Relaxed structures: F-43m GaSb(110) on R-3m BaTiF6(01-12)

4 cells of GaSb(110) on 3 of BaTiF6(01-12), with [1-10] along [2-201]; the film is strained by +4.1% and −2.4% in the plane and +0.0% along its normal. The learned potential PET-MAD placed the film on the substrate, for up to three pairs of terminations. DFT then relaxed up to 6 Å on each side of the interface, with the rest of the substrate held and the rest of the film rigid, and the same atoms of each slab alone.

The interface (18 Ba, 108 F, 44 Ga, 44 Sb and 18 Ti atoms), relaxed in r2SCAN+rVV10:
232
Lattice="4.8692 7.3458 0 -9.7385 7.3458 0 0 0 56" pbc="T T F"
F -6.639 7.351 6.575
F -1.77 7.351 6.575
F 3.099 7.351 6.575
F 0.161 1.454 7.671
F -4.71 5.893 7.671
F 0.159 5.893 7.671
F -4.708 8.8 7.671
F 0.161 8.8 7.671
F -4.71 13.238 7.671
Ti -5.784 7.346 8.136
Ti -0.915 7.346 8.136
Ti 3.955 7.346 8.136
Ba -3.323 3.671 8.485
Ba 1.547 3.671 8.485
Ba -3.323 11.016 8.485
F -7.019 6.064 8.883
F -2.15 6.064 8.883
F 2.719 6.064 8.883
F -7.02 8.627 8.882
F -2.151 8.627 8.882
F 2.718 8.627 8.882
F -0.953 3.671 9.69
F -5.822 11.017 9.69
F -0.953 11.017 9.69
F -5.032 7.35 9.909
F -0.162 7.35 9.909
F 4.707 7.35 9.909
F 0.954 2.392 10.836
F -3.918 4.954 10.835
F 0.951 4.954 10.835
F -3.915 9.738 10.836
F 0.954 9.738 10.836
F -3.918 12.3 10.835
Ba -7.541 7.346 11.318
Ba -2.671 7.346 11.318
Ba 2.198 7.346 11.318
Ti -0.257 3.672 11.465
Ti -5.126 11.018 11.465
Ti -0.257 11.018 11.465
F -1.462 2.387 12.035
F -6.334 4.955 12.033
F -1.465 4.955 12.033
F -6.332 9.733 12.035
F -1.462 9.733 12.035
F -6.334 12.301 12.033
F -5.195 7.346 12.845
F -0.326 7.346 12.845
F 4.543 7.346 12.845
F -4.376 3.673 13.158
F 0.493 3.673 13.158
F -4.376 11.019 13.158
F -3.244 6.052 13.946
F 1.625 6.052 13.946
F -8.113 8.639 13.946
F -3.244 8.639 13.946
F 1.625 8.639 13.946
F -3.244 13.398 13.946
Ba -2.015 3.673 14.564
Ti -9.319 7.346 14.564
Ti -4.45 7.346 14.564
Ti 0.419 7.346 14.564
Ba -6.885 11.019 14.564
Ba -2.015 11.019 14.564
F -0.787 1.294 15.182
F -5.656 6.052 15.182
F -0.787 6.052 15.182
F -5.656 8.639 15.182
F -0.787 8.639 15.182
F -5.656 13.398 15.182
F -4.524 3.673 15.971
F 0.346 3.673 15.971
F -4.524 11.019 15.971
F -8.574 7.346 16.283
F -3.704 7.346 16.283
F 1.165 7.346 16.283
F -2.572 2.379 17.072
F -2.572 4.967 17.072
F 2.297 4.967 17.072
F -7.441 9.725 17.072
F -2.572 9.725 17.072
F -2.572 12.312 17.072
Ti -3.778 3.673 17.69
Ti 1.091 3.673 17.69
Ba -6.213 7.346 17.69
Ba -1.343 7.346 17.69
Ba 3.526 7.346 17.69
Ti -3.778 11.019 17.69
F -0.115 2.379 18.308
F -4.984 4.967 18.308
F -0.115 4.967 18.308
F -4.984 9.725 18.308
F -0.115 9.725 18.308
F -4.984 12.312 18.308
F -8.721 7.346 19.096
F -3.852 7.346 19.096
F 1.017 7.346 19.096
F -3.033 3.673 19.409
F 1.836 3.673 19.409
F -3.033 11.019 19.409
F -1.906 6.039 20.213
F -6.717 6.053 20.188
F -6.768 8.608 20.199
F -1.892 8.631 20.197
F 2.943 6.107 20.273
F 2.906 8.679 20.274
Ti -7.961 7.311 20.789
Ti -3.089 7.347 20.8
Ti 1.707 7.37 20.83
Ba -5.553 10.997 20.792
Ba -0.686 3.671 20.93
Ba -0.628 11.03 20.859
F -4.262 13.322 21.328
F 0.54 1.223 21.42
F -4.319 8.596 21.404
F -4.284 6.028 21.479
F 0.498 6.097 21.464
F 0.466 8.655 21.468
F 1.588 3.645 22.217
F -2.912 10.868 22.241
F -3.145 3.632 22.503
F -7.28 7.239 22.559
F -2.36 7.378 22.562
F 2.377 7.434 22.615
F -6.163 9.666 23.009
F -6.153 12.318 22.995
F -1.092 2.442 23.451
F -1.127 4.938 23.499
Ba 4.755 7.333 23.748
F -6.09 4.844 23.757
Ba -4.943 7.282 23.792
Ba -0.051 7.327 23.925
Ti -7.238 10.994 23.894
F -1.244 9.714 24.047
Ti -2.647 10.974 24.096
F -3.727 12.467 24.13
Ti -2.345 3.653 24.221
F -3.771 9.518 24.267
F 1.467 2.253 24.544
F 1.484 5.106 24.493
F -3.408 5.09 24.658
F 1.527 9.527 24.726
F -5.973 10.982 25.161
F -1.437 3.655 25.904
F -2.798 11.113 25.981
Sb -2.619 7.782 27.307
Sb -0.42 0.449 27.373
Sb -4.921 4.086 27.462
Sb 1.992 4.14 27.476
Ga -0.42 3.095 27.78
Ga -2.448 10.412 27.865
Ga -4.872 6.646 28.095
Ga 2.222 6.657 28.173
Ga -8.991 6.897 29.62
Sb -4.092 11.536 29.645
Ga -1.719 6.901 29.686
Sb -6.525 7.901 29.716
Ga -6.592 10.619 29.677
Ga -4.114 3.318 29.833
Sb -1.667 4.215 29.816
Sb 0.707 7.96 29.838
Sb -0.404 0.52 31.854
Ga -0.41 3.231 31.922
Sb -5.363 4.231 31.95
Sb 2.036 4.204 31.909
Ga -5.347 6.923 31.908
Ga 1.997 6.907 31.924
Sb -2.889 7.885 31.878
Ga -2.946 10.601 31.867
Ga -4.112 3.249 34.061
Sb -1.661 4.213 34.06
Ga -8.982 6.922 34.061
Ga -1.678 6.922 34.061
Sb -6.53 7.886 34.06
Sb 0.774 7.886 34.06
Ga -6.547 10.595 34.061
Sb -4.095 11.559 34.06
Sb -0.443 0.54 36.22
Ga -0.46 3.249 36.221
Sb -5.313 4.213 36.22
Sb 1.991 4.213 36.22
Ga -5.33 6.922 36.221
Ga 1.974 6.922 36.221
Sb -2.878 7.886 36.22
Ga -2.895 10.595 36.221
Ga -4.112 3.249 38.38
Sb -1.661 4.213 38.38
Ga -8.982 6.922 38.38
Ga -1.678 6.922 38.38
Sb -6.53 7.886 38.38
Sb 0.774 7.886 38.38
Ga -6.547 10.595 38.38
Sb -4.095 11.559 38.38
Sb -0.443 0.54 40.54
Ga -0.46 3.249 40.54
Sb -5.313 4.213 40.54
Sb 1.991 4.213 40.54
Ga -5.33 6.922 40.54
Ga 1.974 6.922 40.54
Sb -2.878 7.886 40.54
Ga -2.895 10.595 40.54
Ga -4.112 3.249 42.7
Sb -1.661 4.213 42.7
Ga -8.982 6.922 42.7
Ga -1.678 6.922 42.7
Sb -6.53 7.886 42.7
Sb 0.774 7.886 42.7
Ga -6.547 10.595 42.7
Sb -4.095 11.559 42.7
Ga -0.454 3.234 44.846
Ga -5.324 6.907 44.846
Ga 1.98 6.907 44.846
Ga -2.889 10.58 44.846
Sb -0.429 0.524 44.875
Sb -5.299 4.197 44.875
Sb 2.005 4.197 44.875
Sb -2.864 7.87 44.875
Sb -1.678 4.219 46.989
Sb -6.547 7.892 46.989
Sb 0.757 7.892 46.989
Sb -4.112 11.565 46.989
Ga -4.137 3.257 47.102
Ga -9.007 6.93 47.102
Ga -1.703 6.93 47.102
Ga -6.572 10.603 47.102
Ga -0.083 2.985 48.669
Ga -4.952 6.658 48.669
Ga 2.352 6.658 48.669
Ga -2.518 10.331 48.669
Sb -0.26 0.44 49.432
Sb -5.129 4.113 49.432
Sb 2.175 4.113 49.432
Sb -2.694 7.786 49.432

The strained slab of F-43m GaSb(110) alone (44 Ga and 44 Sb atoms), relaxed in r2SCAN+rVV10:
88
Lattice="4.8692 7.3458 0 -9.7385 7.3458 0 0 0 35.84" pbc="T T F"
Sb -0.201 0.418 6.868
Sb -5.071 4.093 6.868
Sb 2.233 4.091 6.867
Sb -2.634 7.764 6.866
Ga -0.027 2.971 7.624
Ga -4.895 6.645 7.624
Ga 2.408 6.643 7.625
Ga -2.461 10.316 7.625
Ga -4.086 3.235 9.204
Ga -8.955 6.907 9.204
Ga -1.651 6.907 9.203
Ga -6.521 10.581 9.204
Sb -1.621 4.198 9.307
Sb -6.489 7.872 9.307
Sb 0.815 7.872 9.307
Sb -4.055 11.544 9.307
Sb -0.377 0.501 11.421
Sb -5.247 4.173 11.421
Sb 2.057 4.173 11.421
Sb -2.812 7.846 11.421
Ga -0.401 3.208 11.46
Ga -5.27 6.882 11.46
Ga 2.034 6.881 11.46
Ga -2.836 10.554 11.46
Ga -4.058 3.223 13.6
Sb -1.607 4.187 13.6
Ga -8.928 6.896 13.6
Ga -1.624 6.896 13.6
Sb -6.476 7.86 13.6
Sb 0.828 7.86 13.6
Ga -6.493 10.569 13.6
Sb -4.041 11.533 13.6
Sb -0.389 0.514 15.76
Ga -0.406 3.223 15.76
Sb -5.259 4.187 15.76
Sb 2.045 4.187 15.76
Ga -5.276 6.896 15.76
Ga 2.028 6.896 15.76
Sb -2.824 7.86 15.76
Ga -2.841 10.569 15.76
Ga -4.058 3.223 17.92
Sb -1.607 4.187 17.92
Ga -8.928 6.896 17.92
Ga -1.624 6.896 17.92
Sb -6.476 7.86 17.92
Sb 0.828 7.86 17.92
Ga -6.493 10.569 17.92
Sb -4.041 11.533 17.92
Sb -0.389 0.514 20.08
Ga -0.406 3.223 20.08
Sb -5.259 4.187 20.08
Sb 2.045 4.187 20.08
Ga -5.276 6.896 20.08
Ga 2.028 6.896 20.08
Sb -2.824 7.86 20.08
Ga -2.841 10.569 20.08
Ga -4.058 3.223 22.24
Sb -1.607 4.187 22.24
Ga -8.928 6.896 22.24
Ga -1.624 6.896 22.24
Sb -6.476 7.86 22.24
Sb 0.828 7.86 22.24
Ga -6.493 10.569 22.24
Sb -4.041 11.533 22.24
Sb -0.375 0.499 24.415
Ga -0.4 3.208 24.386
Sb -5.245 4.171 24.415
Sb 2.059 4.171 24.415
Ga -5.27 6.881 24.386
Ga 2.034 6.881 24.386
Sb -2.81 7.844 24.415
Ga -2.835 10.554 24.386
Sb -1.624 4.193 26.529
Sb -6.493 7.866 26.529
Sb 0.811 7.866 26.529
Sb -4.058 11.539 26.529
Ga -4.083 3.231 26.642
Ga -8.953 6.904 26.642
Ga -1.649 6.904 26.642
Ga -6.518 10.577 26.642
Ga -0.029 2.959 28.208
Ga -4.898 6.632 28.208
Ga 2.406 6.632 28.208
Ga -2.464 10.305 28.208
Sb -0.206 0.414 28.972
Sb -5.075 4.087 28.972
Sb 2.229 4.087 28.972
Sb -2.64 7.76 28.972
